Relaxed structures: Im-3m Li(110) on P-62m TaN(11-20)

9 cells of Li(110) on 3 of TaN(11-20), with [1-12] along [0001]; the film is strained by +2.4% and −0.4% in the plane and −1.0% along its normal. The learned potential PET-MAD placed the film on the substrate, for up to three pairs of terminations. DFT then relaxed up to 6 Å on each side of the interface, with the rest of the substrate held and the rest of the film rigid, and the same atoms of each slab alone.

The interface (Li45N45Ta45), relaxed in r2SCAN+rVV10:
135
Lattice="8.7149 0 0 0 8.9941 0 0 0 35.84" pbc="T T F"
Ta 0.001 0.013 6.582
Ta 2.905 0.013 6.582
Ta 5.811 0.013 6.582
N 0.002 4.512 6.837
N 2.907 4.512 6.837
N 5.812 4.512 6.837
Ta 1.455 2.999 6.937
Ta 4.36 2.999 6.937
Ta 7.265 2.999 6.937
Ta 1.452 6.022 6.929
Ta 4.357 6.022 6.929
Ta 7.262 6.022 6.929
N 0.003 1.608 7.777
N 2.908 1.608 7.777
N 5.813 1.608 7.777
N 0 7.407 7.773
N 2.905 7.407 7.773
N 5.81 7.407 7.773
Ta 0 4.498 9.214
Ta 2.905 4.498 9.214
Ta 5.81 4.498 9.214
Ta 1.455 1.494 9.376
Ta 4.36 1.494 9.376
Ta 7.265 1.494 9.376
Ta 1.454 7.506 9.376
Ta 4.359 7.506 9.376
Ta 7.264 7.506 9.376
N 0.001 0.003 9.939
N 2.906 0.003 9.939
N 5.811 0.003 9.939
N 0.001 2.785 10.323
N 2.905 2.785 10.323
N 5.811 2.785 10.323
N 0.002 6.211 10.32
N 2.906 6.211 10.32
N 5.811 6.211 10.32
Ta 0 0 11.937
Ta 2.905 0 11.937
Ta 5.81 0 11.937
Ta 1.452 2.998 11.937
Ta 4.357 2.998 11.937
Ta 7.262 2.998 11.937
Ta 1.452 5.996 11.937
Ta 4.357 5.996 11.937
Ta 7.262 5.996 11.937
N 0 4.497 12.494
N 2.905 4.497 12.494
N 5.81 4.497 12.494
N 0 1.766 12.956
N 2.905 1.766 12.956
N 5.81 1.766 12.956
N 0 7.228 12.956
N 2.905 7.228 12.956
N 5.81 7.228 12.956
Ta 1.453 1.496 14.539
Ta 4.358 1.495 14.539
Ta 7.262 1.496 14.536
Ta 0 4.497 14.527
Ta 2.905 4.494 14.527
Ta 5.81 4.499 14.527
Ta 1.453 7.498 14.536
Ta 4.357 7.499 14.539
Ta 7.262 7.498 14.539
N 0 0 15.118
N 2.905 0.001 15.124
N 5.81 8.992 15.124
N 2.907 2.725 15.532
N 5.813 2.728 15.523
N 8.711 2.726 15.524
N 0.003 6.268 15.524
N 2.902 6.266 15.523
N 5.808 6.268 15.532
Ta 1.447 2.985 17.108
Ta 4.368 2.982 17.109
Ta 7.259 2.975 17.113
Ta 1.456 6.018 17.112
Ta 4.347 6.011 17.108
Ta 7.267 6.008 17.108
Ta 0 -0.001 17.175
Ta 2.908 0.02 17.183
Ta 5.807 8.973 17.183
N 0 4.497 17.668
N 2.904 4.498 17.683
N 5.81 4.496 17.684
N 5.819 1.793 18.102
N 8.701 1.814 18.119
N 0.014 7.178 18.119
N 2.895 7.199 18.101
N 2.911 1.859 18.176
N 5.804 7.133 18.177
Li 1.417 1.418 19.441
Li 4.401 1.421 19.417
Li 7.256 1.521 19.449
Li 4.311 7.574 19.416
Li 7.3 7.579 19.439
Li 2.938 3.8 19.495
Li 5.778 5.217 19.49
Li 1.459 7.472 19.45
Li 8.713 4.504 19.583
Li 5.813 3.802 22.025
Li 2.902 5.253 22.021
Li 8.714 0.011 22.056
Li 5.804 0.793 22.115
Li 2.921 2.219 22.144
Li 0.049 3.002 22.113
Li 8.662 6.014 22.113
Li 5.793 6.837 22.141
Li 2.912 8.265 22.108
Li 4.355 0.026 24.473
Li 1.45 1.026 24.473
Li 7.26 2.025 24.473
Li 4.355 3.024 24.473
Li 1.45 4.024 24.473
Li 7.26 5.023 24.473
Li 4.355 6.022 24.473
Li 1.45 7.022 24.473
Li 7.26 8.021 24.473
Li 0.004 0.02 26.871
Li 5.814 1.02 26.871
Li 2.909 2.019 26.871
Li 0.004 3.018 26.871
Li 5.814 4.018 26.871
Li 2.909 5.017 26.871
Li 0.004 6.016 26.871
Li 5.814 7.016 26.871
Li 2.909 8.015 26.871
Li 4.355 0.026 29.217
Li 1.45 1.026 29.217
Li 7.26 2.025 29.217
Li 4.355 3.025 29.217
Li 1.45 4.024 29.217
Li 7.26 5.023 29.217
Li 4.355 6.022 29.217
Li 1.45 7.022 29.217
Li 7.26 8.021 29.217

The strained slab of Im-3m Li(110) alone (Li45), relaxed in r2SCAN+rVV10:
45
Lattice="8.7149 0 0 0 8.9941 0 0 0 23.04" pbc="T T F"
Li 4.352 0.035 6.778
Li 1.447 1.034 6.778
Li 7.257 2.034 6.778
Li 4.352 3.033 6.778
Li 1.447 4.032 6.778
Li 7.257 5.032 6.778
Li 4.352 6.031 6.778
Li 1.447 7.03 6.778
Li 7.257 8.03 6.778
Li -0.001 0.031 9.123
Li 5.809 1.03 9.123
Li 2.904 2.029 9.123
Li -0.001 3.029 9.123
Li 5.809 4.028 9.123
Li 2.904 5.027 9.123
Li -0.001 6.027 9.123
Li 5.809 7.026 9.123
Li 2.904 8.025 9.123
Li 4.353 0.033 11.517
Li 1.448 1.033 11.517
Li 7.258 2.032 11.517
Li 4.353 3.031 11.517
Li 1.448 4.031 11.517
Li 7.258 5.03 11.517
Li 4.353 6.029 11.517
Li 1.448 7.029 11.517
Li 7.258 8.028 11.517
Li 0.001 0.027 13.915
Li 5.811 1.026 13.915
Li 2.906 2.026 13.915
Li 0.001 3.025 13.915
Li 5.811 4.024 13.915
Li 2.906 5.024 13.915
Li 0.001 6.023 13.915
Li 5.811 7.022 13.915
Li 2.906 8.022 13.915
Li 4.353 0.034 16.262
Li 1.447 1.033 16.262
Li 7.257 2.032 16.262
Li 4.353 3.031 16.262
Li 1.447 4.031 16.262
Li 7.257 5.03 16.262
Li 4.353 6.029 16.262
Li 1.447 7.029 16.262
Li 7.257 8.028 16.262
